Relaxed structures: P63/mmc Mg(0001) on P63/mmc Cd(0001)

12 cells of Mg(0001) on 13 of Cd(0001), with [01-10] along [7-5-20]; the film is strained by −1.2% and −1.2% in the plane and +0.7% along its normal. The learned potential PET-MAD placed the film on the substrate, for up to three pairs of terminations. DFT then relaxed up to 6 Å on each side of the interface, with the rest of the substrate held and the rest of the film rigid, and the same atoms of each slab alone.

The interface (Cd65Mg60), relaxed in r2SCAN+rVV10:
125
Lattice="-2.9809 10.3261 0 -7.4523 -7.7446 0 0 0 38.4" pbc="T T F"
Cd -7.457 -4.303 7.221
Cd -4.476 -4.303 7.221
Cd -8.947 -1.722 7.221
Cd -5.966 -1.722 7.221
Cd -2.986 -1.722 7.221
Cd -7.457 0.86 7.221
Cd -4.476 0.86 7.221
Cd -1.495 0.86 7.221
Cd -8.947 3.441 7.221
Cd -5.966 3.441 7.221
Cd -2.986 3.441 7.221
Cd -4.476 6.023 7.221
Cd -2.986 8.605 7.221
Cd -7.455 -6.022 10.034
Cd -5.965 -3.441 10.034
Cd -7.455 -0.859 10.034
Cd -4.474 -0.859 10.034
Cd -1.493 -0.859 10.034
Cd -8.946 1.722 10.034
Cd -5.965 1.722 10.034
Cd -2.984 1.722 10.034
Cd -7.455 4.304 10.034
Cd -4.474 4.304 10.034
Cd -1.493 4.304 10.034
Cd -5.965 6.885 10.034
Cd -2.984 6.885 10.034
Cd -7.452 -4.303 12.756
Cd -4.471 -4.303 12.756
Cd -8.943 -1.721 12.756
Cd -5.962 -1.721 12.756
Cd -2.981 -1.721 12.756
Cd -7.452 0.861 12.756
Cd -4.471 0.861 12.756
Cd -1.49 0.861 12.756
Cd -8.943 3.442 12.756
Cd -5.962 3.442 12.756
Cd -2.981 3.442 12.756
Cd -4.471 6.024 12.756
Cd -2.981 8.605 12.756
Cd -5.982 1.693 15.348
Cd -7.472 4.334 15.342
Cd -8.961 1.734 15.439
Cd -4.464 4.313 15.36
Cd -5.957 6.901 15.437
Cd -7.474 -6.004 15.47
Cd -5.977 -3.42 15.478
Cd -7.472 -0.857 15.482
Cd -4.484 -0.869 15.472
Cd -1.503 -0.857 15.493
Cd -3 1.716 15.49
Cd -1.504 4.312 15.524
Cd -2.975 6.898 15.48
Cd -5.96 3.398 17.81
Cd -8.883 3.597 18.041
Cd -4.318 -4.259 18.087
Cd -4.582 0.799 18.13
Cd -7.57 0.943 18.11
Cd -4.38 5.886 18.089
Cd -7.375 -4.25 18.246
Cd -5.996 -1.682 18.204
Cd -2.928 -1.734 18.202
Cd -1.467 0.87 18.209
Cd -3.001 3.297 18.182
Cd -2.986 8.653 18.187
Cd -8.96 -1.765 18.257
Mg -5.301 -4.671 20.81
Mg -7.42 -2.455 20.827
Mg -4.459 -1.557 20.803
Mg -1.484 -0.732 20.787
Mg -6.568 0.565 20.827
Mg -3.64 1.53 20.812
Mg -0.747 2.271 20.829
Mg -8.905 2.607 20.794
Mg -5.955 3.623 20.764
Mg -2.984 4.556 20.82
Mg -5.316 6.638 20.772
Mg -2.186 7.446 20.813
Mg -6.973 -4.167 23.41
Mg -4.005 -3.302 23.388
Mg -6.203 -1.147 23.408
Mg -3.24 -0.262 23.385
Mg -0.255 0.572 23.386
Mg -8.426 1.001 23.404
Mg -5.455 1.896 23.388
Mg -2.494 2.769 23.404
Mg -7.71 4.001 23.378
Mg -4.741 4.91 23.382
Mg -1.738 5.758 23.416
Mg -3.988 7.903 23.386
Mg -5.214 -4.579 25.984
Mg -7.45 -2.428 25.984
Mg -4.469 -1.567 25.984
Mg -1.488 -0.707 25.984
Mg -6.705 0.584 25.984
Mg -3.724 1.444 25.984
Mg -0.743 2.305 25.984
Mg -8.941 2.735 25.984
Mg -5.96 3.596 25.984
Mg -2.979 4.456 25.984
Mg -5.214 6.608 25.984
Mg -2.233 7.468 25.984
Mg -6.953 -4.151 28.595
Mg -3.972 -3.291 28.595
Mg -6.208 -1.139 28.595
Mg -3.227 -0.279 28.595
Mg -0.246 0.582 28.595
Mg -8.443 1.012 28.595
Mg -5.463 1.872 28.595
Mg -2.482 2.733 28.595
Mg -7.698 4.024 28.595
Mg -4.717 4.884 28.595
Mg -1.736 5.745 28.595
Mg -3.972 7.896 28.595
Mg -5.214 -4.58 31.227
Mg -7.45 -2.428 31.227
Mg -4.469 -1.568 31.227
Mg -1.488 -0.708 31.227
Mg -6.705 0.583 31.227
Mg -3.724 1.444 31.227
Mg -0.743 2.304 31.227
Mg -8.94 2.735 31.227
Mg -5.96 3.595 31.227
Mg -2.979 4.456 31.227
Mg -5.214 6.607 31.227
Mg -2.233 7.467 31.227

The strained slab of P63/mmc Mg(0001) alone (Mg60), relaxed in r2SCAN+rVV10:
60
Lattice="-2.9809 10.3261 0 -7.4523 -7.7446 0 0 0 24" pbc="T T F"
Mg -5.217 -4.579 6.764
Mg -7.45 -2.427 6.771
Mg -4.469 -1.567 6.761
Mg -1.489 -0.706 6.758
Mg -6.704 0.583 6.767
Mg -3.723 1.447 6.764
Mg -0.744 2.305 6.766
Mg -8.942 2.734 6.762
Mg -5.96 3.597 6.759
Mg -2.978 4.459 6.766
Mg -5.215 6.61 6.757
Mg -2.234 7.468 6.764
Mg -6.951 -4.149 9.398
Mg -3.971 -3.287 9.393
Mg -6.207 -1.136 9.398
Mg -3.227 -0.275 9.392
Mg -0.246 0.585 9.393
Mg -8.445 1.013 9.395
Mg -5.464 1.876 9.396
Mg -2.48 2.736 9.395
Mg -7.698 4.026 9.394
Mg -4.718 4.886 9.393
Mg -1.737 5.746 9.397
Mg -3.973 7.898 9.392
Mg -5.214 -4.579 12
Mg -7.45 -2.428 12
Mg -4.469 -1.567 12
Mg -1.488 -0.707 12
Mg -6.705 0.584 12
Mg -3.724 1.444 12
Mg -0.743 2.305 12
Mg -8.94 2.735 12
Mg -5.959 3.596 12
Mg -2.978 4.456 12
Mg -5.214 6.608 12
Mg -2.233 7.468 12
Mg -6.953 -4.151 14.611
Mg -3.972 -3.291 14.611
Mg -6.207 -1.139 14.611
Mg -3.227 -0.279 14.611
Mg -0.246 0.582 14.611
Mg -8.443 1.012 14.611
Mg -5.462 1.872 14.611
Mg -2.481 2.733 14.611
Mg -7.698 4.024 14.611
Mg -4.717 4.884 14.611
Mg -1.736 5.745 14.611
Mg -3.972 7.896 14.611
Mg -5.214 -4.58 17.243
Mg -7.45 -2.428 17.243
Mg -4.469 -1.568 17.243
Mg -1.488 -0.708 17.243
Mg -6.705 0.583 17.243
Mg -3.724 1.444 17.243
Mg -0.743 2.304 17.243
Mg -8.94 2.735 17.243
Mg -5.959 3.595 17.243
Mg -2.978 4.456 17.243
Mg -5.214 6.607 17.243
Mg -2.233 7.467 17.243
